Relaxed structures: Im-3m Cr(100) on I4/mcm Ta2B(001)

4 cells of Cr(100) on 1 of Ta2B(001), with [001] along [010]; the film is strained by −2.3% and −2.3% in the plane and +2.5% along its normal. The learned potential PET-MAD placed the film on the substrate, for up to three pairs of terminations. DFT then relaxed up to 6 Å on each side of the interface, with the rest of the substrate held and the rest of the film rigid, and the same atoms of each slab alone.

The interface (B10Cr32Ta20), relaxed in r2SCAN+rVV10:
62
Lattice="5.7682 0 0 0 5.7682 0 0 0 36" pbc="T T F"
B 0.002 0.001 6.553
B 2.888 2.881 6.55
Ta 1.908 0.979 7.188
Ta 4.792 1.908 7.187
Ta 0.984 3.866 7.184
Ta 3.866 4.789 7.184
B 2.887 2.885 8.381
B 0.002 5.767 8.382
Ta 3.855 0.969 9.627
Ta 0.97 1.915 9.627
Ta 4.799 3.854 9.627
Ta 1.915 4.799 9.626
B 2.885 2.883 10.877
B 0.002 5.767 10.878
Ta 1.937 0.968 12.06
Ta 4.801 1.935 12.06
Ta 0.969 3.832 12.061
Ta 3.834 4.8 12.061
B 0.001 5.768 13.202
B 2.885 2.884 13.397
Ta 3.86 0.93 14.499
Ta 0.932 1.909 14.5
Ta 4.839 3.858 14.499
Ta 1.911 4.837 14.5
B 2.885 2.883 15.561
B 0.001 5.767 15.791
Ta 1.787 1.133 16.977
Ta 4.636 1.785 16.977
Ta 1.135 3.981 16.977
Ta 3.984 4.634 16.976
Cr 0.001 5.767 18.806
Cr 0.002 2.883 18.932
Cr 2.886 2.883 18.868
Cr 2.885 5.767 18.932
Cr 1.454 1.424 20.301
Cr 4.344 1.452 20.3
Cr 1.427 4.313 20.301
Cr 4.316 4.341 20.301
Cr 0.001 2.882 21.818
Cr 2.885 2.882 21.796
Cr 0.001 5.767 21.789
Cr 2.885 5.766 21.818
Cr 1.442 1.44 23.282
Cr 4.327 1.439 23.283
Cr 1.443 4.325 23.282
Cr 4.328 4.324 23.283
Cr 0.001 2.882 24.757
Cr 2.885 2.882 24.757
Cr 0.001 5.766 24.757
Cr 2.885 5.766 24.757
Cr 1.443 1.44 26.269
Cr 4.327 1.44 26.269
Cr 1.443 4.324 26.269
Cr 4.327 4.324 26.269
Cr 0.001 2.882 27.781
Cr 2.885 2.882 27.781
Cr 0.001 5.766 27.781
Cr 2.885 5.766 27.781
Cr 1.443 1.44 29.293
Cr 4.327 1.44 29.293
Cr 1.443 4.324 29.293
Cr 4.327 4.324 29.293

The strained slab of Im-3m Cr(100) alone (Cr32), relaxed in r2SCAN+rVV10:
32
Lattice="5.7682 0 0 0 5.7682 0 0 0 24" pbc="T T F"
Cr 0.001 2.882 6.766
Cr 2.885 2.882 6.766
Cr 0.001 5.766 6.766
Cr 2.885 5.766 6.766
Cr 1.443 1.44 8.262
Cr 4.327 1.44 8.262
Cr 1.443 4.324 8.262
Cr 4.327 4.324 8.262
Cr 0.001 2.882 9.774
Cr 2.885 2.882 9.774
Cr 0.001 5.766 9.774
Cr 2.885 5.766 9.774
Cr 1.443 1.44 11.266
Cr 4.327 1.44 11.266
Cr 1.443 4.324 11.266
Cr 4.327 4.324 11.266
Cr 0.001 2.882 12.756
Cr 2.885 2.882 12.756
Cr 0.001 5.766 12.756
Cr 2.885 5.766 12.756
Cr 1.443 1.44 14.268
Cr 4.327 1.44 14.268
Cr 1.443 4.324 14.268
Cr 4.327 4.324 14.268
Cr 0.001 2.882 15.78
Cr 2.885 2.882 15.78
Cr 0.001 5.766 15.78
Cr 2.885 5.766 15.78
Cr 1.443 1.44 17.292
Cr 4.327 1.44 17.292
Cr 1.443 4.324 17.292
Cr 4.327 4.324 17.292

The interface (B10Cr32Ta20), relaxed in r2SCAN+rVV10:
62
Lattice="5.7682 0 0 0 5.7682 0 0 0 35.84" pbc="T T F"
Ta 3.847 0.958 6.585
Ta 0.962 1.921 6.584
Ta 4.809 3.846 6.588
Ta 1.923 4.812 6.585
B 2.885 2.882 7.722
B 0.003 5.767 7.725
Ta 1.903 0.982 8.96
Ta 4.787 1.903 8.96
Ta 0.983 3.865 8.959
Ta 3.867 4.787 8.96
B 2.885 2.883 10.195
B 0.001 5.767 10.193
Ta 3.846 0.962 11.398
Ta 0.962 1.922 11.398
Ta 4.806 3.846 11.398
Ta 1.922 4.806 11.398
B 0 -0.001 12.628
B 2.884 2.884 12.641
Ta 1.923 0.957 13.829
Ta 4.811 1.922 13.829
Ta 0.958 3.844 13.829
Ta 3.845 4.81 13.829
B 2.884 2.883 14.997
B 0 5.767 15.015
Ta 3.844 0.962 16.254
Ta 0.963 1.922 16.254
Ta 4.804 3.843 16.254
Ta 1.924 4.803 16.254
B 2.883 2.882 17.66
B 5.768 5.766 17.653
Cr 1.664 1.215 18.631
Cr 4.549 1.662 18.632
Cr 1.218 4.1 18.631
Cr 4.102 4.547 18.632
Cr 2.883 2.881 20.124
Cr 5.767 5.765 20.124
Cr 5.767 2.881 20.211
Cr 2.883 5.765 20.212
Cr 1.45 1.429 21.643
Cr 4.335 1.448 21.643
Cr 1.431 4.313 21.643
Cr 4.315 4.332 21.643
Cr 2.883 2.88 23.122
Cr 5.767 2.88 23.144
Cr 2.883 5.764 23.143
Cr 5.767 5.764 23.122
Cr 1.44 1.438 24.605
Cr 4.325 1.438 24.605
Cr 1.44 4.322 24.605
Cr 4.325 4.322 24.605
Cr 2.883 2.88 26.117
Cr 5.767 2.88 26.117
Cr 2.883 5.764 26.117
Cr 5.767 5.764 26.117
Cr 1.44 1.438 27.629
Cr 4.325 1.438 27.629
Cr 1.44 4.322 27.629
Cr 4.325 4.322 27.629
Cr 2.883 2.88 29.141
Cr 5.767 2.88 29.141
Cr 2.883 5.764 29.141
Cr 5.767 5.764 29.141

The interface (B10Cr32Ta20), relaxed in r2SCAN+rVV10:
62
Lattice="5.7682 0 0 0 5.7682 0 0 0 38.4" pbc="T T F"
B 2.886 2.882 7.601
Ta 1.904 0.962 8.236
Ta 4.807 1.903 8.234
Ta 0.965 3.869 8.236
Ta 3.872 4.804 8.232
B 2.889 2.885 9.383
B 0.002 5.767 9.491
Ta 3.853 0.982 10.65
Ta 0.986 1.918 10.651
Ta 4.785 3.852 10.652
Ta 1.918 4.785 10.651
B 0.002 5.767 11.838
B 2.885 2.883 11.947
Ta 1.922 0.962 13.092
Ta 4.806 1.922 13.092
Ta 0.962 3.846 13.092
Ta 3.846 4.806 13.092
B 2.884 2.884 14.184
B 0 0 14.462
Ta 3.82 0.979 15.511
Ta 0.979 1.948 15.511
Ta 4.789 3.819 15.511
Ta 1.949 4.788 15.511
B 0 5.768 16.536
B 2.884 2.883 16.746
Ta 1.806 0.995 17.988
Ta 4.772 1.805 17.987
Ta 0.996 3.962 17.988
Ta 3.962 4.772 17.987
B 2.884 2.883 18.42
Cr 0 5.766 20.173
Cr 0.001 2.882 20.285
Cr 2.885 5.766 20.285
Cr 2.885 2.882 20.388
Cr 1.443 1.431 21.718
Cr 4.335 1.441 21.718
Cr 1.434 4.323 21.718
Cr 4.325 4.332 21.718
Cr 0 2.882 23.225
Cr 2.884 2.882 23.241
Cr 0 5.766 23.211
Cr 2.884 5.766 23.225
Cr 1.441 1.44 24.704
Cr 4.326 1.438 24.704
Cr 1.443 4.325 24.704
Cr 4.328 4.323 24.704
Cr 0 2.882 26.183
Cr 2.884 2.882 26.183
Cr 0 5.766 26.183
Cr 2.884 5.766 26.183
Cr 1.442 1.44 27.695
Cr 4.326 1.44 27.695
Cr 1.442 4.324 27.695
Cr 4.326 4.324 27.695
Cr 0 2.882 29.207
Cr 2.884 2.882 29.207
Cr 0 5.766 29.207
Cr 2.884 5.766 29.207
Cr 1.442 1.44 30.719
Cr 4.326 1.44 30.719
Cr 1.442 4.324 30.719
Cr 4.326 4.324 30.719
